Relaxed structures from a DFT study of Si substituting for Al at the Σ3 (111)[1-10] symmetric tilt grain boundary in CsCl-type RhAl

They can include metastable forms and reference structures, such as a clean host or a free molecule. Learned potentials proposed many of the starting structures, and made any amorphous part.

A periodic cell (Al63Rh64Si), relaxed in r2SCAN:
128
Lattice="11.9142 0 0 0 11.9142 0 0 0 11.9142" pbc="T T T"
Rh 0.027 0.027 0.028
Rh 2.95 0.027 0.028
Rh 5.952 -0.001 0
Rh 8.939 -0.001 0
Rh 0.027 2.951 0.028
Rh 2.95 2.951 0.028
Rh 5.952 2.979 0
Rh 8.939 2.979 0
Rh 2.979 5.953 0
Rh 5.955 5.956 0.001
Rh 8.936 5.956 0
Rh 11.912 5.953 0
Rh 2.979 8.939 0
Rh 5.955 8.936 0
Rh 8.936 8.936 0.001
Rh 11.912 8.939 0
Si 1.488 1.489 1.49
Al 4.492 1.489 1.49
Al 7.445 1.489 1.49
Al 10.399 1.489 1.49
Al 1.488 4.492 1.49
Al 4.465 4.465 1.49
Al 7.445 4.468 1.49
Al 10.426 4.465 1.49
Al 1.488 7.446 1.49
Al 4.468 7.446 1.49
Al 7.445 7.446 1.49
Al 10.423 7.446 1.49
Al 1.488 10.4 1.49
Al 4.465 10.427 1.49
Al 7.445 10.424 1.49
Al 10.426 10.427 1.49
Rh 0.027 0.027 2.951
Rh 2.95 0.027 2.951
Rh 0.027 2.951 2.951
Rh 2.95 2.951 2.951
Rh 5.952 2.979 2.98
Rh 8.939 2.979 2.98
Rh 2.979 5.953 2.98
Rh 5.955 5.956 2.979
Rh 8.936 5.956 2.979
Rh 11.912 5.953 2.98
Rh 2.979 8.939 2.98
Rh 5.955 8.937 2.979
Rh 8.936 8.937 2.979
Rh 11.912 8.94 2.98
Rh 5.952 11.913 2.98
Rh 8.939 11.913 2.98
Al 1.488 1.489 4.493
Al 4.465 1.489 4.466
Al 7.445 1.489 4.469
Al 10.426 1.489 4.466
Al 1.488 4.465 4.466
Al 4.463 4.464 4.465
Al 7.445 4.469 4.47
Al 10.428 4.464 4.465
Al 1.488 7.446 4.469
Al 4.468 7.446 4.469
Al 7.445 7.446 4.468
Al 10.423 7.446 4.469
Al 1.488 10.427 4.466
Al 4.463 10.429 4.465
Al 7.445 10.424 4.47
Al 10.428 10.429 4.465
Rh 5.955 0 5.957
Rh 8.936 0 5.957
Rh 11.912 -0.001 5.954
Rh 2.979 2.979 5.954
Rh 5.955 2.978 5.957
Rh 8.936 2.978 5.957
Rh 11.912 2.979 5.954
Rh -0.001 5.956 5.957
Rh 2.978 5.956 5.957
Rh 5.956 5.957 5.957
Rh 8.935 5.957 5.957
Rh -0.001 8.936 5.957
Rh 2.978 8.936 5.957
Rh 5.956 8.936 5.957
Rh 8.935 8.936 5.957
Rh 2.979 11.913 5.954
Al 1.488 1.489 7.447
Al 4.468 1.489 7.447
Al 7.445 1.489 7.447
Al 10.423 1.489 7.447
Al 1.488 4.468 7.447
Al 4.468 4.469 7.447
Al 7.445 4.468 7.447
Al 10.423 4.469 7.447
Al 1.488 7.446 7.447
Al 4.467 7.446 7.447
Al 7.445 7.446 7.447
Al 10.424 7.446 7.447
Al 1.488 10.424 7.447
Al 4.468 10.424 7.447
Al 7.445 10.425 7.447
Al 10.423 10.424 7.447
Rh 5.955 0 8.937
Rh 8.936 0 8.937
Rh 2.979 2.979 8.94
Rh 5.955 2.978 8.937
Rh 8.936 2.978 8.937
Rh 11.912 2.979 8.94
Rh -0.001 5.956 8.937
Rh 2.978 5.956 8.937
Rh 5.956 5.957 8.937
Rh 8.935 5.957 8.937
Rh -0.001 8.936 8.937
Rh 2.978 8.936 8.937
Rh 5.956 8.936 8.937
Rh 8.935 8.936 8.937
Rh 2.979 11.913 8.94
Rh 11.912 11.913 8.94
Al 1.488 1.489 10.401
Al 4.465 1.489 10.428
Al 7.445 1.489 10.425
Al 10.426 1.489 10.428
Al 1.488 4.465 10.428
Al 4.463 4.464 10.429
Al 7.445 4.469 10.424
Al 10.428 4.464 10.429
Al 1.488 7.446 10.425
Al 4.468 7.446 10.424
Al 7.445 7.446 10.425
Al 10.423 7.446 10.424
Al 1.488 10.427 10.428
Al 4.463 10.429 10.429
Al 7.445 10.424 10.424
Al 10.428 10.428 10.429

A periodic cell (Al55Rh56Si), relaxed in r2SCAN with the first 20 atoms held:
112
Lattice="8.4246 0 0 4.2123 7.2959 0 0 0 24.8671" pbc="T T T"
Rh 2.106 1.216 0
Rh 6.318 1.216 0
Rh 4.212 4.864 0
Rh 8.425 4.864 0
Al 0 0 1.223
Al 4.212 0 1.223
Al 2.106 3.648 1.223
Al 6.318 3.648 1.223
Rh 4.212 2.432 1.934
Rh 8.425 2.432 1.934
Rh 6.318 6.08 1.934
Rh 10.531 6.08 1.934
Rh 4.212 2.432 22.933
Rh 8.425 2.432 22.933
Rh 6.318 6.08 22.933
Rh 10.531 6.08 22.933
Al 0 0 23.644
Al 4.212 0 23.644
Al 2.106 3.648 23.644
Al 6.318 3.648 23.644
Al 2.106 1.216 2.71
Al 6.318 1.216 2.71
Al 4.212 4.864 2.71
Al 8.424 4.864 2.71
Rh 2.105 3.647 3.68
Rh 6.318 3.647 3.68
Rh 4.212 7.295 3.681
Rh 8.424 7.294 3.68
Al 4.212 2.43 4.48
Al 8.424 2.43 4.479
Al 6.317 6.078 4.479
Al 10.53 6.078 4.479
Rh 2.104 1.214 5.364
Rh 6.318 1.214 5.364
Rh 4.211 4.862 5.364
Rh 8.423 4.862 5.368
Al 2.106 3.644 6.218
Al 6.316 3.644 6.218
Al 4.211 7.293 6.223
Al 8.423 7.294 6.218
Rh 4.211 2.428 7.08
Rh 8.423 2.424 7.083
Rh 6.313 6.078 7.083
Rh 10.533 6.078 7.083
Al 2.104 1.211 7.956
Al 6.318 1.211 7.956
Al 4.211 4.86 7.956
Al 8.423 4.859 7.958
Rh 4.21 0.004 8.764
Rh 2.112 3.638 8.764
Rh 6.309 3.639 8.764
Rh 4.21 7.29 8.8
Al 4.21 2.426 9.737
Al 8.423 2.445 9.712
Al 6.333 6.065 9.712
Al 10.513 6.065 9.711
Rh 2.06 1.185 10.515
Rh 6.36 1.185 10.514
Rh 4.21 4.908 10.515
Rh 8.423 4.858 10.508
Al 4.21 0.004 11.209
Al 2.112 3.637 11.209
Al 6.308 3.637 11.209
Si 4.209 7.289 11.207
Rh 4.21 2.429 12.42
Rh 8.422 2.369 12.407
Rh 6.263 6.107 12.407
Rh 10.583 6.108 12.406
Al 4.211 7.29 13.629
Al 2.109 3.638 13.656
Al 6.313 3.638 13.656
Al 8.423 7.294 13.656
Rh 8.423 4.857 14.336
Rh 2.104 1.209 14.367
Rh 6.317 1.209 14.367
Rh 4.21 4.858 14.366
Al 4.211 2.426 15.145
Al 8.423 2.425 15.139
Al 6.316 6.074 15.139
Al 10.53 6.074 15.139
Rh 2.103 3.643 16.106
Rh 6.319 3.643 16.106
Rh 4.211 7.29 16.1
Rh 8.423 7.288 16.106
Al 2.103 1.21 16.911
Al 6.319 1.21 16.911
Al 4.211 4.86 16.911
Al 8.423 4.859 16.901
Rh 4.211 2.427 17.789
Rh 8.423 2.428 17.788
Rh 6.318 6.075 17.788
Rh 10.529 6.075 17.788
Al 2.105 3.644 18.647
Al 6.318 3.645 18.648
Al 4.211 7.292 18.643
Al 8.423 7.292 18.648
Rh 2.105 1.214 19.505
Rh 6.318 1.213 19.505
Rh 4.211 4.862 19.505
Rh 8.424 4.862 19.504
Al 4.212 2.43 20.386
Al 8.424 2.43 20.386
Al 6.318 6.078 20.386
Al 10.53 6.078 20.386
Rh 2.106 3.647 21.188
Rh 6.318 3.647 21.188
Rh 4.212 7.295 21.187
Rh 8.424 7.295 21.188
Al 2.106 1.215 22.156
Al 6.319 1.216 22.156
Al 4.212 4.864 22.156
Al 8.424 4.864 22.155

A periodic cell (Al55Rh56Si), relaxed in r2SCAN with the first 20 atoms held:
112
Lattice="8.4246 0 0 4.2123 7.2959 0 0 0 24.8671" pbc="T T T"
Rh 2.106 1.216 0
Rh 6.318 1.216 0
Rh 4.212 4.864 0
Rh 8.425 4.864 0
Al 0 0 1.223
Al 4.212 0 1.223
Al 2.106 3.648 1.223
Al 6.318 3.648 1.223
Rh 4.212 2.432 1.934
Rh 8.425 2.432 1.934
Rh 6.318 6.08 1.934
Rh 10.531 6.08 1.934
Rh 4.212 2.432 22.933
Rh 8.425 2.432 22.933
Rh 6.318 6.08 22.933
Rh 10.531 6.08 22.933
Al 0 0 23.644
Al 4.212 0 23.644
Al 2.106 3.648 23.644
Al 6.318 3.648 23.644
Al 2.106 1.216 2.707
Al 6.318 1.216 2.707
Al 4.212 4.863 2.707
Al 8.424 4.864 2.709
Rh 4.212 0 3.679
Rh 2.107 3.646 3.679
Rh 6.317 3.646 3.679
Rh 4.212 7.295 3.68
Al 4.212 2.43 4.484
Al 8.424 2.431 4.476
Al 6.319 6.078 4.476
Al 10.529 6.078 4.476
Rh 2.107 1.215 5.361
Rh 6.315 1.215 5.361
Rh 4.211 4.859 5.361
Rh 8.424 4.862 5.361
Al 2.106 3.644 6.216
Al 6.316 3.644 6.216
Al 4.211 7.293 6.214
Al 8.423 7.294 6.215
Rh 4.211 2.427 7.114
Rh 8.423 2.432 7.078
Rh 6.321 6.074 7.077
Rh 10.525 6.074 7.077
Al 2.09 1.203 7.931
Al 6.332 1.203 7.93
Al 4.211 4.876 7.93
Al 8.423 4.859 7.952
Rh 4.211 0.03 8.759
Rh 2.135 3.626 8.759
Rh 6.286 3.625 8.759
Rh 4.211 7.291 8.764
Al 8.423 2.422 9.722
Al 6.313 6.076 9.722
Al 10.532 6.076 9.722
Si 4.211 2.427 9.755
Rh 2.151 1.237 10.457
Rh 6.27 1.237 10.458
Rh 4.21 4.804 10.458
Rh 8.423 4.858 10.468
Al 6.337 3.653 11.217
Al 10.508 3.653 11.216
Al 4.21 7.29 11.208
Al 8.423 7.266 11.216
Rh 4.21 2.43 12.389
Rh 8.422 2.423 12.419
Rh 6.311 6.08 12.419
Rh 10.534 6.08 12.419
Al 2.108 3.639 13.66
Al 6.312 3.639 13.66
Al 4.21 7.289 13.657
Al 8.422 7.294 13.66
Rh 2.105 1.21 14.368
Rh 6.315 1.21 14.368
Rh 4.21 4.856 14.368
Rh 8.422 4.857 14.364
Al 4.21 2.426 15.144
Al 8.422 2.426 15.144
Al 6.317 6.073 15.144
Al 10.528 6.073 15.144
Rh 2.104 3.642 16.111
Rh 6.317 3.642 16.112
Rh 4.21 7.29 16.111
Rh 8.423 7.29 16.111
Al 2.104 1.21 16.913
Al 6.317 1.21 16.913
Al 4.21 4.859 16.913
Al 8.423 4.859 16.911
Rh 4.211 2.427 17.793
Rh 8.423 2.428 17.793
Rh 6.317 6.075 17.793
Rh 10.529 6.075 17.793
Al 2.105 3.644 18.651
Al 6.317 3.644 18.651
Al 4.211 7.292 18.65
Al 8.423 7.292 18.651
Rh 2.105 1.214 19.508
Rh 6.317 1.214 19.508
Rh 4.211 4.862 19.508
Rh 8.423 4.862 19.508
Al 4.211 2.43 20.388
Al 8.424 2.43 20.388
Al 6.318 6.078 20.388
Al 10.53 6.078 20.388
Rh 2.106 3.647 21.189
Rh 6.318 3.647 21.189
Rh 4.211 7.295 21.189
Rh 8.424 7.295 21.189
Al 2.106 1.216 22.157
Al 6.318 1.216 22.157
Al 4.212 4.863 22.157
Al 8.424 4.864 22.157

A slab (Al55Rh56Si), relaxed in r2SCAN with the first 20 atoms held:
112
Lattice="8.4246 0 0 4.2123 7.2959 0 0 0 36.31" pbc="T T F"
Rh 4.208 2.438 16.63
Rh 8.42 2.438 16.63
Rh 6.314 6.086 16.63
Rh 10.526 6.086 16.63
Al 4.208 0.006 17.323
Al 8.421 0.006 17.323
Al 6.314 3.654 17.323
Al 10.527 3.654 17.323
Rh 2.102 1.222 18.542
Rh 6.314 1.222 18.542
Rh 4.208 4.87 18.542
Rh 8.42 4.87 18.542
Al 4.208 0.006 19.759
Al 8.421 0.006 19.759
Al 6.314 3.654 19.759
Al 10.527 3.654 19.759
Rh 4.208 2.438 20.448
Rh 8.42 2.438 20.448
Rh 6.314 6.086 20.448
Rh 10.526 6.086 20.448
Rh 8.42 2.301 6.53
Rh 4.208 2.438 6.51
Rh 6.193 6.157 6.53
Rh 10.648 6.157 6.529
Al 4.208 0 7.118
Al 6.32 3.659 7.117
Al 10.521 3.659 7.117
Si 8.42 0.008 7.204
Rh 8.42 4.871 8.046
Rh 2.093 1.217 8.103
Rh 6.323 1.217 8.103
Rh 4.208 4.881 8.102
Al 4.208 2.439 8.888
Al 8.42 2.46 8.907
Al 6.333 6.075 8.907
Al 10.508 6.075 8.907
Rh 4.208 0.007 9.796
Rh 8.42 0.006 9.765
Rh 6.314 3.654 9.796
Rh 10.527 3.654 9.796
Al 2.1 1.221 10.597
Al 6.316 1.221 10.597
Al 4.208 4.872 10.596
Al 8.42 4.87 10.582
Rh 4.208 2.438 11.499
Rh 8.42 2.437 11.499
Rh 6.313 6.087 11.499
Rh 10.528 6.087 11.499
Al 4.208 0.005 12.321
Al 8.42 0.005 12.318
Al 6.314 3.653 12.321
Al 10.526 3.653 12.321
Rh 2.101 1.222 13.198
Rh 6.314 1.222 13.198
Rh 4.208 4.87 13.198
Rh 8.42 4.87 13.195
Al 4.208 2.437 14.075
Al 8.42 2.438 14.076
Al 6.314 6.085 14.076
Al 10.526 6.085 14.075
Rh 4.208 0.005 14.876
Rh 8.42 0.005 14.876
Rh 6.314 3.654 14.876
Rh 10.526 3.654 14.876
Al 2.102 1.222 15.835
Al 6.314 1.222 15.835
Al 4.208 4.87 15.835
Al 8.42 4.87 15.834
Al 2.102 1.222 21.247
Al 6.314 1.222 21.247
Al 4.208 4.87 21.247
Al 8.42 4.87 21.247
Rh 4.208 0.005 22.202
Rh 8.42 0.005 22.202
Rh 6.314 3.653 22.202
Rh 10.526 3.653 22.202
Al 4.208 2.438 23.013
Al 8.42 2.438 23.013
Al 6.314 6.085 23.013
Al 10.526 6.085 23.013
Rh 2.102 1.222 23.878
Rh 6.314 1.222 23.878
Rh 4.208 4.87 23.878
Rh 8.42 4.87 23.878
Al 4.208 0.006 24.753
Al 8.42 0.006 24.753
Al 6.314 3.654 24.753
Al 10.526 3.654 24.753
Rh 4.208 2.438 25.588
Rh 8.42 2.438 25.588
Rh 6.314 6.086 25.588
Rh 10.526 6.086 25.588
Al 2.102 1.222 26.476
Al 6.314 1.222 26.476
Al 4.208 4.87 26.476
Al 8.42 4.87 26.476
Rh 4.208 0.007 27.26
Rh 8.42 0.007 27.26
Rh 6.314 3.655 27.26
Rh 10.526 3.655 27.26
Al 4.208 2.439 28.316
Al 8.42 2.439 28.316
Al 6.314 6.087 28.316
Al 10.526 6.087 28.316
Rh 2.102 1.223 28.96
Rh 6.314 1.223 28.96
Rh 4.208 4.871 28.96
Rh 8.42 4.871 28.96
Al 4.208 0.006 29.818
Al 8.42 0.006 29.818
Al 6.314 3.654 29.818
Al 10.526 3.654 29.818

A slab (Al55Rh56Si), relaxed in r2SCAN with the first 20 atoms held:
112
Lattice="8.4246 0 0 4.2123 7.2959 0 0 0 36.31" pbc="T T F"
Rh 4.208 2.438 16.63
Rh 8.42 2.438 16.63
Rh 6.314 6.086 16.63
Rh 10.526 6.086 16.63
Al 4.208 0.006 17.323
Al 8.421 0.006 17.323
Al 6.314 3.654 17.323
Al 10.527 3.654 17.323
Rh 2.102 1.222 18.542
Rh 6.314 1.222 18.542
Rh 4.208 4.87 18.542
Rh 8.42 4.87 18.542
Al 4.208 0.006 19.759
Al 8.421 0.006 19.759
Al 6.314 3.654 19.759
Al 10.527 3.654 19.759
Rh 4.208 2.438 20.448
Rh 8.42 2.438 20.448
Rh 6.314 6.086 20.448
Rh 10.526 6.086 20.448
Rh 4.206 2.437 6.502
Rh 8.418 2.437 6.502
Rh 6.312 6.084 6.502
Rh 10.524 6.084 6.502
Al 4.206 0.006 7.135
Al 8.418 0.006 7.135
Al 6.312 3.654 7.135
Al 10.525 3.654 7.135
Rh 2.1 1.221 8.093
Rh 6.312 1.221 8.093
Rh 4.206 4.869 8.093
Rh 8.418 4.869 8.093
Al 4.206 2.437 8.889
Al 8.419 2.437 8.889
Al 6.312 6.085 8.889
Al 10.525 6.085 8.889
Rh 4.206 0.005 9.8
Rh 8.419 0.005 9.8
Rh 6.313 3.653 9.8
Rh 10.525 3.653 9.8
Al 2.1 1.22 10.592
Al 6.313 1.22 10.592
Al 4.207 4.869 10.592
Al 8.419 4.869 10.592
Rh 4.207 2.437 11.5
Rh 8.419 2.437 11.5
Rh 6.313 6.085 11.5
Rh 10.525 6.085 11.5
Al 4.207 0.004 12.32
Al 8.419 0.004 12.32
Al 6.313 3.652 12.32
Al 10.525 3.652 12.32
Rh 2.101 1.221 13.199
Rh 6.313 1.221 13.199
Rh 4.207 4.869 13.199
Rh 8.419 4.869 13.199
Al 4.207 2.437 14.073
Al 8.419 2.437 14.073
Al 6.313 6.085 14.073
Al 10.525 6.085 14.073
Rh 4.207 0.005 14.877
Rh 8.42 0.005 14.877
Rh 6.313 3.653 14.877
Rh 10.526 3.653 14.877
Al 2.101 1.221 15.833
Al 6.314 1.221 15.833
Al 4.207 4.87 15.833
Al 8.42 4.869 15.833
Al 2.102 1.222 21.246
Al 6.314 1.222 21.246
Al 4.208 4.869 21.246
Al 8.42 4.87 21.246
Rh 4.208 0.006 22.203
Rh 8.42 0.005 22.202
Rh 6.314 3.653 22.203
Rh 10.526 3.653 22.203
Al 4.208 2.437 23.012
Al 8.42 2.438 23.011
Al 6.314 6.085 23.012
Al 10.526 6.085 23.012
Rh 2.102 1.222 23.88
Rh 6.313 1.222 23.88
Rh 4.208 4.868 23.88
Rh 8.42 4.869 23.88
Al 8.42 0.005 24.743
Al 4.208 0.005 24.754
Al 6.314 3.653 24.755
Al 10.526 3.653 24.755
Rh 4.208 2.437 25.589
Rh 8.42 2.438 25.589
Rh 6.316 6.083 25.59
Rh 10.524 6.083 25.59
Al 2.102 1.221 26.474
Al 6.314 1.221 26.474
Al 4.208 4.869 26.474
Al 8.42 4.869 26.477
Rh 4.208 0.015 27.27
Rh 8.42 0.006 27.258
Rh 2.11 3.648 27.27
Rh 6.306 3.648 27.27
Al 4.208 2.438 28.343
Al 8.42 2.446 28.313
Al 6.32 6.083 28.313
Al 10.52 6.083 28.313
Rh 2.064 1.201 28.965
Rh 6.351 1.202 28.964
Rh 4.208 4.913 28.964
Rh 8.42 4.871 28.964
Si 8.42 0.003 29.715
Al 4.207 0.012 29.818
Al 2.108 3.649 29.818
Al 6.307 3.65 29.818

A slab (Al55Rh56Si), relaxed in r2SCAN with the first 20 atoms held:
112
Lattice="8.4246 0 0 4.2123 7.2959 0 0 0 36.31" pbc="T T F"
Rh 4.208 2.438 16.63
Rh 8.42 2.438 16.63
Rh 6.314 6.086 16.63
Rh 10.526 6.086 16.63
Al 4.208 0.006 17.323
Al 8.421 0.006 17.323
Al 6.314 3.654 17.323
Al 10.527 3.654 17.323
Rh 2.102 1.222 18.542
Rh 6.314 1.222 18.542
Rh 4.208 4.87 18.542
Rh 8.42 4.87 18.542
Al 4.208 0.006 19.759
Al 8.421 0.006 19.759
Al 6.314 3.654 19.759
Al 10.527 3.654 19.759
Rh 4.208 2.438 20.448
Rh 8.42 2.438 20.448
Rh 6.314 6.086 20.448
Rh 10.526 6.086 20.448
Rh 8.417 2.415 6.517
Rh 6.291 6.097 6.517
Rh 10.543 6.097 6.517
Rh 4.205 2.437 6.602
Al 6.342 3.672 7.114
Al 10.493 3.672 7.114
Al 8.417 7.266 7.114
Al 8.417 0.006 7.165
Rh 2.131 1.24 8.128
Rh 6.279 1.24 8.128
Rh 4.205 4.832 8.128
Rh 8.418 4.869 8.103
Si 4.205 2.437 8.89
Al 8.418 2.436 8.897
Al 6.31 6.086 8.897
Al 10.525 6.086 8.897
Rh 4.205 0.045 9.793
Rh 8.418 0.005 9.805
Rh 2.134 3.633 9.793
Rh 6.277 3.633 9.793
Al 2.084 1.211 10.615
Al 6.328 1.212 10.615
Al 4.206 4.887 10.615
Al 8.418 4.869 10.589
Rh 4.206 2.437 11.463
Rh 8.418 2.444 11.498
Rh 6.318 6.082 11.498
Rh 10.518 6.082 11.498
Al 4.206 0.005 12.321
Al 8.418 0.004 12.328
Al 6.312 3.652 12.321
Al 10.525 3.652 12.321
Rh 2.103 1.223 13.197
Rh 6.31 1.223 13.197
Rh 4.207 4.866 13.197
Rh 8.419 4.869 13.197
Al 4.207 2.437 14.072
Al 8.419 2.438 14.077
Al 6.314 6.084 14.077
Al 10.524 6.084 14.077
Rh 4.207 0.006 14.876
Rh 8.419 0.005 14.876
Rh 6.312 3.653 14.876
Rh 10.526 3.652 14.876
Al 2.102 1.222 15.838
Al 6.313 1.222 15.838
Al 4.207 4.869 15.838
Al 8.42 4.869 15.835
Al 2.102 1.222 21.247
Al 6.314 1.221 21.247
Al 4.208 4.87 21.247
Al 8.42 4.869 21.247
Rh 4.208 0.005 22.201
Rh 8.42 0.005 22.201
Rh 6.314 3.653 22.201
Rh 10.526 3.653 22.201
Al 4.208 2.437 23.013
Al 8.42 2.437 23.013
Al 6.314 6.085 23.013
Al 10.526 6.085 23.013
Rh 2.102 1.22 23.878
Rh 6.314 1.22 23.878
Rh 4.208 4.868 23.878
Rh 8.42 4.868 23.878
Al 4.208 0.004 24.753
Al 8.42 0.004 24.753
Al 6.314 3.652 24.753
Al 10.526 3.652 24.753
Rh 4.208 2.436 25.588
Rh 8.42 2.436 25.588
Rh 6.314 6.084 25.588
Rh 10.526 6.084 25.588
Al 2.102 1.22 26.475
Al 6.314 1.22 26.475
Al 4.208 4.868 26.475
Al 8.42 4.868 26.475
Rh 4.208 0.005 27.26
Rh 8.42 0.005 27.26
Rh 6.314 3.653 27.26
Rh 10.526 3.653 27.26
Al 4.208 2.437 28.316
Al 8.42 2.437 28.316
Al 6.314 6.085 28.316
Al 10.526 6.085 28.316
Rh 2.102 1.221 28.96
Rh 6.314 1.221 28.96
Rh 4.208 4.869 28.96
Rh 8.42 4.869 28.96
Al 4.208 0.004 29.818
Al 8.42 0.004 29.818
Al 6.314 3.652 29.818
Al 10.526 3.652 29.818
